Relaxed point defects in Hf3Si (P42/n)

Each is one defect in a periodic cell, named by the atoms that it adds and removes. Nearby atoms may have rearranged, and its site needn't be the most stable one. Unless it was free, the lattice is the bulk crystal's, which may come from another functional.

One interstitial S atom (Hf48SSi16), relaxed in r2SCAN with the lattice free:
65
Lattice="-0.0055 -0.1055 -10.8513 -10.821 0.0491 5.4201 0.0009 10.8425 -5.3191" pbc="T T T"
Si -0.491 8.478 -13.701
Hf -3.064 9.466 -13.405
Hf -0.31 4.647 -11.971
Hf -4.259 7.756 -10.932
Hf -1.204 8.405 -10.944
Si -3.185 10.269 -10.611
Si -2.266 5.895 -10.537
Hf -0.688 0.203 -9.556
Hf -7.24 6.88 -9.584
Hf -9.002 9.257 -9.572
Hf -3.941 1.743 -9.45
Hf -5.772 10.063 -9.462
Hf -1.553 3.533 -9.352
Hf -4.703 5.03 -9.401
Si -4.927 7.647 -8.261
Si -0.521 8.568 -8.26
Hf -8.449 4.154 -8.226
Si -5.916 3.119 -7.919
Hf -2.412 6.544 -7.872
Hf -3.024 9.644 -7.933
Hf -1.962 1.169 -7.101
Hf -5.064 0.672 -6.799
Hf -6.156 5.746 -6.759
Hf -9.289 7.215 -6.845
Hf -6.947 9.027 -6.849
Hf -10.026 10.402 -6.807
Hf -3.614 3.778 -6.554
Hf -0.402 4.569 -6.648
Si -7.66 0.442 -5.651
Si -8.54 4.9 -5.551
Hf -4.232 7.825 -5.502
Hf -1.223 8.424 -5.505
Hf -9.583 2.359 -5.281
S -1.464 2.568 -5.299
Hf -6.565 2.971 -5.247
Si -3.175 10.337 -5.168
Si -2.269 5.918 -5.126
Hf -7.241 6.947 -4.167
Hf -0.8 0.358 -4.051
Hf -9.035 9.333 -4.133
Hf -3.842 1.785 -3.988
Hf -4.683 5.069 -3.958
Hf -10.447 6.197 -4.029
Hf -5.812 10.081 -4.047
Hf -1.665 3.895 -3.387
Hf -7.806 1.181 -2.889
Hf -8.452 4.197 -2.807
Si -4.972 7.665 -2.841
Si -10.344 2.21 -2.555
Si -5.905 3.154 -2.494
Hf -2.418 6.66 -2.452
Hf -9.32 7.244 -1.44
Hf -6.962 9.062 -1.431
Hf -5.059 0.736 -1.332
Hf -6.206 5.791 -1.322
Hf -10.08 10.519 -1.332
Hf -1.841 1.54 -1.187
Hf -3.668 3.904 -1.057
Si -7.681 0.498 -0.227
Si -8.62 4.932 -0.134
Hf -9.651 2.38 0.162
Hf -6.623 3.034 0.169
Hf -10.449 6.241 1.405
Hf -7.829 1.241 2.535
Si -10.34 2.312 2.952
